Relaxed surfaces of Ag2HgGeS4 (Pmn21)

Miller indices refer to the conventional cell with roughly a = 8.1 Å, b = 6.9 Å, c = 6.7 Å. A slab's termination, or an adsorbate's site, needn't be the most stable one. Unless it was free, the lattice is the bulk crystal's, which may come from another functional.

A (010) slab with CO added as an adsorbate (8 Ag, 1 C, 4 Ge, 4 Hg, 1 O and 16 S atoms), relaxed in r2SCAN with the first 16 atoms held:
34
Lattice="6.6825 0 0 0 7.807 0 0 0 26.1802" pbc="T T F"
S 4.052 1.771 5.8
S 4.052 6.036 5.8
Ag 6.351 2.006 6.552
Ag 6.351 5.801 6.552
S 1.166 0 6.942
Ge 3.41 0 7.007
Hg 3.623 3.904 7.145
S 0.939 3.904 7.53
S 4.169 0 9.106
Hg 0.083 0 9.269
Ge 0.066 3.904 9.579
S 4.518 3.904 9.555
Ag 3.274 1.899 10.555
Ag 3.274 5.908 10.555
S 0.762 2.087 10.688
S 0.762 5.72 10.688
S 4.097 1.806 12.992
S 4.089 6.004 13.011
Ag 6.603 2.004 13.111
Ag 6.594 5.807 13.113
S 1.16 0.001 14.113
Ge 3.39 0.012 14.13
Hg 3.404 3.886 14.38
S 0.817 3.901 14.552
S 4.222 0.031 16.19
Hg 0.225 7.779 16.49
S 4.513 3.819 16.693
Ge 0.085 3.864 16.657
Ag 3.04 5.838 17.072
Ag 3.28 1.855 17.806
S 0.759 2.088 17.832
S 0.725 5.647 17.843
C 4.124 1.579 19.736
O 4.569 1.715 20.763

A (010) slab (8 Ag, 4 Ge, 4 Hg and 16 S atoms), relaxed in r2SCAN with the first 16 atoms held:
32
Lattice="6.6825 0 0 0 7.807 0 0 0 26.1802" pbc="T T F"
S 4.052 1.771 5.8
S 4.052 6.036 5.8
Ag 6.351 2.006 6.552
Ag 6.351 5.801 6.552
S 1.166 0 6.942
Ge 3.41 0 7.007
Hg 3.623 3.904 7.145
S 0.939 3.904 7.53
S 4.169 0 9.106
Hg 0.083 0 9.269
Ge 0.066 3.904 9.579
S 4.518 3.904 9.555
Ag 3.274 1.899 10.555
Ag 3.274 5.908 10.555
S 0.762 2.087 10.688
S 0.762 5.72 10.688
S 4.114 1.801 12.99
S 4.105 5.97 12.993
Ag 6.626 2.008 13.13
Ag 6.615 5.79 13.122
S 1.186 7.798 14.113
Ge 3.418 7.789 14.098
Hg 3.438 3.876 14.414
S 0.831 3.902 14.582
S 4.3 7.793 16.139
Hg 0.335 7.802 16.527
Ge 0.068 3.896 16.678
S 4.503 3.898 16.75
Ag 3.017 1.874 17.113
Ag 3.002 5.924 17.124
S 0.722 2.124 17.881
S 0.708 5.666 17.888

A (010) slab (8 Ag, 4 Ge, 4 Hg and 16 S atoms), relaxed in HSE06+D4 with the first 16 atoms held:
32
Lattice="6.6825 0 0 0 7.807 0 0 0 26.1802" pbc="T T F"
S 4.052 1.771 5.8
S 4.052 6.036 5.8
Ag 6.351 2.006 6.552
Ag 6.351 5.801 6.552
S 1.166 0 6.942
Ge 3.41 0 7.007
Hg 3.623 3.904 7.145
S 0.939 3.904 7.53
S 4.169 0 9.106
Hg 0.083 0 9.269
Ge 0.066 3.904 9.579
S 4.518 3.904 9.555
Ag 3.274 1.899 10.555
Ag 3.274 5.908 10.555
S 0.762 2.087 10.688
S 0.762 5.72 10.688
S 4.106 1.808 12.964
S 4.106 5.999 12.964
Ag 6.6 1.978 13.089
Ag 6.6 5.829 13.089
S 1.191 0 14.061
Ge 3.407 0 14.06
Hg 3.397 3.904 14.29
S 0.841 3.904 14.453
S 4.249 0 16.108
Hg 0.192 0 16.398
Ge 0.084 3.904 16.54
S 4.531 3.904 16.57
Ag 3.034 1.948 17.064
Ag 3.034 5.859 17.064
S 0.7 2.121 17.722
S 0.7 5.686 17.722

A (010) slab with CO added as an adsorbate (8 Ag, 1 C, 4 Ge, 4 Hg, 1 O and 16 S atoms), relaxed in HSE06+D4 with the first 16 atoms held:
34
Lattice="6.6825 0 0 0 7.807 0 0 0 26.1802" pbc="T T F"
S 4.052 1.771 5.8
S 4.052 6.036 5.8
Ag 6.351 2.006 6.552
Ag 6.351 5.801 6.552
S 1.166 0 6.942
Ge 3.41 0 7.007
Hg 3.623 3.904 7.145
S 0.939 3.904 7.53
S 4.169 0 9.106
Hg 0.083 0 9.269
Ge 0.066 3.904 9.579
S 4.518 3.904 9.555
Ag 3.274 1.899 10.555
Ag 3.274 5.908 10.555
S 0.762 2.087 10.688
S 0.762 5.72 10.688
S 4.081 1.776 12.97
S 4.073 5.979 12.987
Ag 6.572 1.948 13.074
Ag 6.565 5.801 13.077
S 1.157 7.782 14.056
Ge 3.372 7.791 14.082
Hg 3.348 3.859 14.282
S 0.803 3.875 14.445
S 4.187 7.802 16.137
Hg 0.127 7.764 16.368
S 4.502 3.796 16.547
Ge 0.058 3.853 16.533
Ag 3.026 5.774 16.995
Ag 3.203 1.863 17.629
S 0.703 2.067 17.691
S 0.687 5.643 17.699
C 4.158 1.611 19.587
O 4.678 1.641 20.579
